Relaxed structures: GaSb/Zn0.25Cd0.625Mg0.125Se on GaSb(110)

Each layer is strained to the substrate's lattice, and an alloy is one quasirandom cell.

Bulk Zn0.25Cd0.625Mg0.125Se, strained in its (110) plane (10 Cd, 2 Mg, 16 Se and 4 Zn atoms), relaxed in r2SCAN+rVV10:
32
Lattice="8.6394 0 0 0 12.218 0 0 0 8.2776" pbc="T T T"
Mg 4.325 0.023 1.091
Zn 8.61 0.042 1.112
Se 6.481 4.447 1.079
Se 2.162 4.523 1.139
Cd 4.354 6.04 1.085
Cd 8.608 6.031 1.094
Se 2.077 10.909 1.058
Se 6.543 10.805 1.159
Se -0.001 1.654 3.012
Se 4.318 1.706 3.051
Zn 2.156 3.009 3.078
Zn 6.484 3.002 3.075
Se 4.444 7.785 3.084
Se 8.513 7.764 3.096
Cd 2.144 9.166 3.065
Zn 6.491 9.217 3.073
Cd 4.351 0.027 5.108
Cd 8.615 0.016 5.115
Se 6.488 4.419 5.104
Se 2.159 4.487 5.062
Cd 4.352 6.042 5.106
Cd 8.614 6.03 5.107
Se 6.48 10.647 5.076
Se 2.167 10.75 5.175
Mg 6.501 2.968 7.246
Se 0.001 7.606 7.245
Se 4.318 7.634 7.246
Se 4.383 1.519 7.29
Cd 2.148 2.963 7.256
Cd 2.141 9.182 7.303
Cd 6.496 9.184 7.301
Se 8.584 1.455 7.351

A superlattice of the two layers (20 Cd, 32 Ga, 4 Mg, 32 Sb, 32 Se and 8 Zn atoms), relaxed in r2SCAN:
128
Lattice="8.6394 0 0 0 12.218 0 0 0 33.834" pbc="T T T"
Sb 6.485 4.667 1.049
Ga 8.636 0.11 1.144
Sb 2.164 4.731 1.134
Ga 4.352 6.196 1.146
Sb 2.164 10.837 1.131
Sb 6.482 10.818 1.114
Ga 4.33 0.112 1.154
Ga 8.617 6.197 1.15
Sb -0.001 1.722 3.248
Sb 0.003 7.829 3.238
Sb 4.326 7.828 3.235
Sb 4.331 1.724 3.252
Ga 2.165 3.242 3.298
Ga 6.486 3.265 3.271
Ga 2.165 9.358 3.299
Ga 6.484 9.357 3.3
Ga 0.003 0.181 5.404
Ga 4.323 0.182 5.404
Sb 6.483 4.768 5.44
Ga 0.003 6.295 5.398
Ga 4.322 6.295 5.399
Sb 2.163 4.765 5.454
Sb 2.163 10.874 5.454
Sb 6.482 10.875 5.455
Sb 0.003 1.708 7.569
Sb 4.323 1.71 7.565
Ga 2.163 3.235 7.612
Ga 6.484 3.236 7.598
Sb 0.004 7.822 7.562
Sb 4.323 7.822 7.566
Ga 2.163 9.349 7.609
Ga 6.484 9.349 7.613
Ga 0 0.189 9.736
Ga 4.322 0.187 9.725
Ga 0 6.287 9.711
Ga 4.322 6.285 9.716
Sb 2.161 4.764 9.769
Sb 6.481 4.762 9.758
Sb 2.161 10.878 9.764
Sb 6.481 10.874 9.775
Sb 4.322 1.722 11.875
Sb 8.638 1.728 11.889
Ga 2.164 3.25 11.947
Ga 6.476 3.254 11.939
Sb 0 7.81 11.867
Sb 4.319 7.802 11.878
Ga 2.163 9.331 11.912
Ga 6.477 9.331 11.933
Ga 4.32 0.206 14.024
Ga 8.637 0.188 14.027
Ga 0.001 6.304 14.029
Sb 2.162 10.89 14.046
Sb 2.156 4.763 14.131
Sb 6.48 4.773 14.12
Ga 4.316 6.312 14.059
Sb 6.476 10.885 14.082
Sb 4.318 1.596 16.24
Sb 8.628 1.585 16.25
Ga 2.159 3.1 16.213
Ga 6.467 3.099 16.189
Sb 0.004 7.792 16.193
Sb 4.312 7.823 16.22
Ga 2.141 9.333 16.178
Ga 6.496 9.315 16.222
Cd 4.336 5.967 18.273
Cd 8.618 5.957 18.262
Se 2.074 10.721 18.259
Zn 8.611 12.166 18.294
Se 6.475 4.34 18.356
Se 2.159 4.372 18.366
Se 6.563 10.621 18.378
Mg 4.34 12.046 18.394
Se 4.318 1.522 20.33
Se 8.637 1.475 20.278
Zn 2.15 2.825 20.305
Zn 6.485 2.816 20.316
Cd 2.139 8.963 20.291
Zn 6.495 9.009 20.313
Se 4.44 7.604 20.386
Se 8.512 7.572 20.389
Se 2.157 4.306 22.286
Se 6.479 10.475 22.294
Se 6.482 4.23 22.351
Cd 8.608 5.841 22.397
Cd 4.352 5.856 22.394
Se 2.163 10.576 22.388
Cd 4.35 12.069 22.399
Cd 8.612 12.061 22.383
Cd 2.142 2.785 24.484
Mg 6.486 2.794 24.495
Se 0 7.429 24.523
Se 4.314 7.458 24.522
Cd 2.14 9.01 24.523
Cd 6.493 9.006 24.519
Se 4.378 1.339 24.575
Se 8.572 1.287 24.608
Se 2.159 4.344 26.643
Se 6.476 4.274 26.592
Cd 4.348 5.873 26.647
Se 2.084 10.725 26.568
Mg 4.334 12.049 26.64
Zn 8.612 12.074 26.627
Cd 8.608 5.862 26.659
Se 6.544 10.617 26.662
Se 8.638 1.461 28.533
Se 4.316 1.506 28.604
Zn 2.155 2.821 28.569
Zn 6.482 2.808 28.564
Cd 2.141 8.994 28.583
Zn 6.491 9.046 28.584
Se 4.442 7.61 28.654
Se 8.51 7.585 28.674
Se 2.156 4.316 30.527
Se 6.483 4.23 30.581
Se 6.48 10.478 30.576
Cd 4.349 5.838 30.659
Cd 8.61 5.834 30.686
Se 2.163 10.558 30.707
Cd 4.34 12.056 30.685
Cd 8.623 12.05 30.65
Mg 6.485 2.854 32.745
Se 8.612 1.395 32.84
Cd 2.159 2.976 32.841
Se 0 7.439 32.832
Se 4.325 7.43 32.821
Cd 6.479 9.041 32.826
Se 4.352 1.403 32.86
Cd 2.166 9.026 32.884
